Relaxed structures: Pm-3m MgAg(100) on Pa-3 SrN2O6(100)

5 cells of MgAg(100) on 1 of SrN2O6(100), with [02-1] along [010]; the film is strained by +4.6% and +4.6% in the plane and −5.1% along its normal. The learned potential PET-MAD placed the film on the substrate, for up to three pairs of terminations. DFT then relaxed up to 6 Å on each side of the interface, with the rest of the substrate held and the rest of the film rigid, and the same atoms of each slab alone.

The interface (20 Ag, 20 Mg, 20 N, 60 O and 10 Sr atoms), relaxed in r2SCAN+rVV10:
130
Lattice="7.684 0 0 0 7.684 0 0 0 44.8" pbc="T T F"
O 5.632 3.276 6.67
O 5.904 7.111 6.668
O 7.386 2.014 6.904
O 4.137 5.858 6.911
N 6.281 2.42 7.281
N 5.249 6.259 7.284
O 5.785 1.939 8.363
O 5.745 5.778 8.366
Sr 7.615 0.006 8.606
O 2.247 1.552 8.582
Sr 3.914 3.849 8.608
O 1.594 5.395 8.586
N 2.687 1.147 9.684
N 1.154 4.989 9.688
O 2.175 0.143 10.23
O 3.623 1.745 10.249
O 1.659 3.982 10.231
O 0.217 5.588 10.254
O 5.991 0.169 10.716
O 5.527 4.004 10.723
O 7.496 1.721 10.764
O 4.031 5.565 10.763
N 6.476 1.188 11.252
N 5.048 5.03 11.252
O 5.94 1.676 12.27
O 5.586 5.518 12.27
Sr 3.842 0 12.438
Sr 0 3.842 12.438
O 2.098 2.166 12.607
O 1.744 6.008 12.607
N 2.646 2.646 13.634
N 1.195 6.488 13.634
O 3.674 2.098 14.114
O 0.168 5.94 14.114
O 2.166 3.674 14.182
O 1.676 7.516 14.182
O 6.008 3.674 14.536
O 5.518 7.516 14.536
O 7.516 2.098 14.604
O 4.011 5.94 14.604
N 6.488 2.646 15.085
N 5.037 6.488 15.085
O 5.94 2.166 16.112
O 5.586 6.008 16.112
Sr 0 0 16.28
Sr 3.842 3.842 16.28
O 2.098 1.676 16.449
O 1.744 5.518 16.449
N 2.646 1.195 17.476
N 1.195 5.037 17.476
O 2.166 0.168 18.024
O 3.674 1.744 17.956
O 1.676 4.011 18.024
O 0.168 5.586 17.956
O 6.008 0.168 18.378
O 7.516 1.744 18.447
O 5.518 4.011 18.378
O 4.011 5.586 18.447
N 6.488 1.195 18.927
N 5.037 5.037 18.927
O 5.94 1.676 19.954
O 5.586 5.518 19.954
Sr 3.842 0 20.122
Sr 0 3.842 20.122
O 1.746 6.046 20.321
O 2.153 2.18 20.357
N 2.635 2.634 21.42
N 1.198 6.479 21.366
O 2.192 3.706 21.894
O 0.226 5.87 21.856
O 1.633 7.52 21.911
O 3.55 2.018 22.012
O 5.913 3.64 22.125
O 5.62 7.622 22.176
O 4.06 6.119 22.254
O 7.536 2.233 22.384
N 5.161 6.566 22.669
N 6.485 2.765 22.809
O 5.777 5.96 23.563
O 6.005 2.415 23.917
Sr 3.898 4.129 23.898
Sr 7.617 0.113 24
O 1.664 5.193 24.521
N 0.948 4.928 25.543
O 1.006 1.249 25.734
N 4.49 6.437 25.816
O 5.302 7.643 25.92
O 0.3 6.081 25.978
O 3.499 3.173 26.108
Mg 1.492 2.959 26.339
O 3.348 6.636 26.669
Mg 4.596 1.673 26.833
Mg 1.601 7.536 26.87
Mg 6.324 6.321 27.086
Mg 3.707 4.749 27.274
Ag 7.147 1.092 28.693
Ag 5.923 3.981 28.774
Ag 2.585 2.42 28.936
Ag 1.095 5.27 28.851
Ag 4.105 7.292 28.946
Mg 1.716 0.097 30.173
Mg 4.965 1.793 30.234
Mg 6.478 6.365 30.174
Mg 0.336 3.163 30.314
Mg 3.479 4.797 30.26
Ag 7.246 0.938 31.822
Ag 2.635 2.475 31.822
Ag 5.709 4.012 31.822
Ag 1.098 5.549 31.822
Ag 4.172 7.086 31.822
Mg 1.867 0.17 33.381
Mg 4.94 1.707 33.381
Mg 0.33 3.244 33.381
Mg 3.403 4.78 33.381
Mg 6.477 6.317 33.381
Ag 7.245 0.94 34.908
Ag 2.635 2.477 34.908
Ag 5.708 4.013 34.908
Ag 1.098 5.55 34.908
Ag 4.171 7.087 34.908
Mg 1.865 0.169 36.508
Mg 4.938 1.706 36.508
Mg 0.328 3.243 36.508
Mg 3.402 4.78 36.508
Mg 6.475 6.317 36.508
Ag 7.243 0.939 37.899
Ag 2.632 2.476 37.899
Ag 5.706 4.013 37.899
Ag 1.095 5.55 37.899
Ag 4.169 7.087 37.899

The slab of Pa-3 SrN2O6(100) alone (20 N, 60 O and 10 Sr atoms), relaxed in r2SCAN+rVV10:
90
Lattice="7.684 0 0 0 7.684 0 0 0 33.6" pbc="T T F"
O 5.632 3.276 7.177
O 5.904 7.111 7.174
O 7.386 2.014 7.41
O 4.137 5.858 7.417
N 6.281 2.42 7.788
N 5.249 6.259 7.79
O 5.785 1.939 8.87
O 5.745 5.778 8.872
Sr 7.615 0.006 9.112
O 2.247 1.552 9.089
Sr 3.914 3.849 9.114
O 1.594 5.395 9.093
N 2.687 1.147 10.191
N 1.154 4.989 10.195
O 2.175 0.143 10.736
O 1.659 3.982 10.737
O 3.623 1.745 10.756
O 0.217 5.588 10.76
O 5.991 0.169 11.222
O 5.527 4.004 11.229
O 7.496 1.721 11.271
O 4.031 5.565 11.269
N 6.476 1.188 11.758
N 5.048 5.03 11.759
O 5.94 1.676 12.776
O 5.586 5.518 12.776
Sr 3.842 0 12.945
Sr 0 3.842 12.945
O 2.098 2.166 13.113
O 1.744 6.008 13.113
N 2.646 2.646 14.14
N 1.195 6.488 14.14
O 3.674 2.098 14.62
O 0.168 5.94 14.62
O 2.166 3.674 14.689
O 1.676 7.516 14.689
O 6.008 3.674 15.043
O 5.518 7.516 15.043
O 7.516 2.098 15.111
O 4.011 5.94 15.111
N 6.488 2.646 15.591
N 5.037 6.488 15.591
O 5.94 2.166 16.618
O 5.586 6.008 16.618
Sr 0 0 16.787
Sr 3.842 3.842 16.787
O 2.098 1.676 16.955
O 1.744 5.518 16.955
N 2.646 1.195 17.982
N 1.195 5.037 17.982
O 2.166 0.168 18.531
O 3.674 1.744 18.462
O 1.676 4.011 18.531
O 0.168 5.586 18.462
O 6.008 0.168 18.885
O 5.518 4.011 18.885
O 7.516 1.744 18.953
O 4.011 5.586 18.953
N 6.488 1.195 19.433
N 5.037 5.037 19.433
O 5.94 1.676 20.46
O 5.586 5.518 20.46
Sr 3.842 0 20.629
Sr 0 3.842 20.629
O 2.099 2.161 20.804
O 1.741 6.002 20.807
N 2.64 2.648 21.824
N 1.206 6.489 21.827
O 3.651 2.101 22.323
O 2.161 3.68 22.349
O 0.192 5.943 22.322
O 1.679 7.525 22.348
O 7.464 2.099 22.774
O 6.011 3.701 22.797
O 4.055 5.939 22.77
O 5.514 7.537 22.797
N 6.517 2.691 23.335
N 5.005 6.525 23.334
Sr 0.065 0.002 24.44
O 6.068 2.268 24.426
Sr 3.777 3.843 24.443
O 5.457 6.107 24.429
O 1.904 1.919 24.682
O 1.944 5.77 24.689
N 2.427 1.424 25.745
N 1.409 5.266 25.743
O 3.535 1.841 26.112
O 0.299 5.679 26.102
O 1.804 0.542 26.348
O 2.025 4.374 26.343

The strained slab of Pm-3m MgAg(100) alone (20 Ag and 20 Mg atoms), relaxed in r2SCAN+rVV10:
40
Lattice="7.684 0 0 0 7.684 0 0 0 24" pbc="T T F"
Mg 2.34 0.214 6.58
Mg 5.415 1.752 6.579
Mg 0.806 3.287 6.58
Mg 3.881 4.827 6.58
Mg 6.952 6.361 6.581
Ag 0.034 0.983 8.052
Ag 3.111 2.52 8.051
Ag 6.186 4.054 8.053
Ag 1.574 5.591 8.053
Ag 4.646 7.133 8.053
Mg 2.341 0.215 9.632
Mg 5.415 1.751 9.633
Mg 0.806 3.287 9.632
Mg 3.879 4.825 9.632
Mg 6.952 6.361 9.632
Ag 0.036 0.982 11.252
Ag 3.11 2.519 11.252
Ag 6.183 4.056 11.252
Ag 1.573 5.593 11.252
Ag 4.646 7.129 11.252
Mg 2.341 0.214 12.811
Mg 5.415 1.751 12.811
Mg 0.804 3.287 12.811
Mg 3.878 4.824 12.811
Mg 6.951 6.361 12.811
Ag 0.035 0.984 14.339
Ag 3.109 2.52 14.339
Ag 6.183 4.057 14.339
Ag 1.572 5.594 14.339
Ag 4.646 7.131 14.339
Mg 2.339 0.213 15.939
Mg 5.413 1.75 15.939
Mg 0.802 3.287 15.939
Mg 3.876 4.824 15.939
Mg 6.95 6.36 15.939
Ag 0.033 0.983 17.329
Ag 3.107 2.52 17.329
Ag 6.18 4.057 17.329
Ag 1.57 5.594 17.329
Ag 4.643 7.13 17.329

The interface (20 Ag, 20 Mg, 20 N, 60 O and 10 Sr atoms), relaxed in r2SCAN+rVV10:
130
Lattice="7.684 0 0 0 7.684 0 0 0 46.08" pbc="T T F"
O 5.632 3.276 7.062
O 5.904 7.111 7.059
O 7.386 2.014 7.295
O 4.137 5.858 7.302
N 6.281 2.42 7.672
N 5.249 6.259 7.675
O 5.785 1.939 8.754
O 5.745 5.778 8.757
Sr 7.615 0.006 8.997
O 2.247 1.552 8.973
Sr 3.914 3.849 8.999
O 1.594 5.395 8.977
N 2.687 1.147 10.075
N 1.154 4.989 10.08
O 2.175 0.143 10.621
O 3.623 1.745 10.64
O 1.659 3.982 10.622
O 0.217 5.588 10.645
O 5.991 0.169 11.107
O 5.527 4.004 11.114
O 7.496 1.721 11.155
O 4.031 5.565 11.154
N 6.476 1.188 11.643
N 5.048 5.03 11.643
O 5.94 1.676 12.661
O 5.586 5.518 12.661
Sr 3.842 0 12.829
Sr 0 3.842 12.829
O 2.098 2.166 12.998
O 1.744 6.008 12.998
N 2.646 2.646 14.025
N 1.195 6.488 14.025
O 3.674 2.098 14.505
O 0.168 5.94 14.505
O 2.166 3.674 14.573
O 1.676 7.516 14.573
O 6.008 3.674 14.927
O 5.518 7.516 14.927
O 7.516 2.098 14.995
O 4.011 5.94 14.995
N 6.488 2.646 15.476
N 5.037 6.488 15.476
O 5.94 2.166 16.503
O 5.586 6.008 16.503
Sr 0 0 16.671
Sr 3.842 3.842 16.671
O 2.098 1.676 16.84
O 1.744 5.518 16.84
N 2.646 1.195 17.867
N 1.195 5.037 17.867
O 3.674 1.744 18.347
O 0.168 5.586 18.347
O 2.166 0.168 18.415
O 1.676 4.011 18.415
O 6.008 0.168 18.769
O 7.516 1.744 18.837
O 5.518 4.011 18.769
O 4.011 5.586 18.837
N 6.488 1.195 19.318
N 5.037 5.037 19.318
O 5.94 1.676 20.345
O 5.586 5.518 20.345
Sr 3.842 0 20.513
Sr 0 3.842 20.513
O 2.106 2.162 20.706
O 1.734 6.015 20.717
N 2.656 2.657 21.712
N 1.2 6.491 21.74
O 3.679 2.121 22.197
O 2.184 3.688 22.242
O 0.18 5.951 22.224
O 1.677 7.514 22.278
O 7.49 2.087 22.663
O 6.052 3.707 22.697
O 4.05 5.945 22.663
O 5.497 7.562 22.694
N 6.548 2.685 23.23
N 4.995 6.542 23.225
O 6.097 2.272 24.331
Sr 3.857 3.853 24.319
O 5.447 6.119 24.321
Sr 0.004 7.679 24.35
O 1.951 1.863 24.51
O 1.923 5.649 24.542
N 2.55 1.314 25.484
N 1.337 5.109 25.531
O 3.641 1.76 25.885
O 0.211 5.538 25.888
O 1.979 0.358 26.071
O 1.94 4.207 26.169
Ag 6.04 1.47 28.154
Ag 0.977 3.011 28.192
Ag 4.339 4.933 28.235
Ag 7.136 6.266 28.173
Ag 2.956 7.596 28.246
Mg 3.555 2.398 29.608
Mg 0.513 0.749 29.663
Mg 6.514 3.873 29.668
Mg 1.915 5.386 29.652
Mg 5.096 7.051 29.785
Ag 2.749 0.05 31.202
Ag 5.842 1.62 31.244
Ag 1.198 3.099 31.179
Ag 4.252 4.667 31.237
Ag 7.361 6.163 31.204
Mg 0.434 0.81 32.787
Mg 3.507 2.347 32.787
Mg 6.581 3.884 32.787
Mg 1.97 5.421 32.787
Mg 5.044 6.957 32.787
Ag 2.739 0.042 34.346
Ag 5.812 1.579 34.346
Ag 1.202 3.115 34.346
Ag 4.276 4.652 34.346
Ag 7.349 6.189 34.346
Mg 0.435 0.81 35.854
Mg 3.509 2.347 35.854
Mg 6.582 3.884 35.854
Mg 1.972 5.421 35.854
Mg 5.046 6.958 35.854
Ag 2.739 0.041 37.459
Ag 5.813 1.578 37.459
Ag 1.202 3.115 37.459
Ag 4.276 4.652 37.459
Ag 7.35 6.188 37.459
Mg 0.431 0.811 38.908
Mg 3.505 2.348 38.908
Mg 6.579 3.885 38.908
Mg 1.968 5.422 38.908
Mg 5.042 6.959 38.908

The strained slab of Pm-3m MgAg(100) alone (20 Ag and 20 Mg atoms), relaxed in r2SCAN+rVV10:
40
Lattice="7.684 0 0 0 7.684 0 0 0 24" pbc="T T F"
Ag 2.789 0.122 6.636
Ag 5.862 1.658 6.636
Ag 1.252 3.195 6.636
Ag 4.325 4.732 6.636
Ag 7.399 6.269 6.636
Mg 0.483 0.89 8.066
Mg 3.557 2.426 8.066
Mg 6.631 3.963 8.066
Mg 2.02 5.5 8.066
Mg 5.094 7.037 8.066
Ag 2.789 0.121 9.644
Ag 5.862 1.658 9.644
Ag 1.252 3.195 9.644
Ag 4.326 4.731 9.644
Ag 7.399 6.268 9.644
Mg 0.484 0.889 11.199
Mg 3.557 2.426 11.199
Mg 6.631 3.963 11.199
Mg 2.021 5.5 11.199
Mg 5.094 7.036 11.199
Ag 2.789 0.121 12.757
Ag 5.863 1.657 12.757
Ag 1.252 3.194 12.757
Ag 4.326 4.731 12.757
Ag 7.399 6.268 12.757
Mg 0.485 0.889 14.266
Mg 3.559 2.426 14.266
Mg 6.633 3.963 14.266
Mg 2.022 5.5 14.266
Mg 5.096 7.036 14.266
Ag 2.789 0.12 15.871
Ag 5.863 1.657 15.871
Ag 1.253 3.194 15.871
Ag 4.326 4.73 15.871
Ag 7.4 6.267 15.871
Mg 0.482 0.89 17.32
Mg 3.555 2.427 17.32
Mg 6.629 3.964 17.32
Mg 2.018 5.501 17.32
Mg 5.092 7.037 17.32
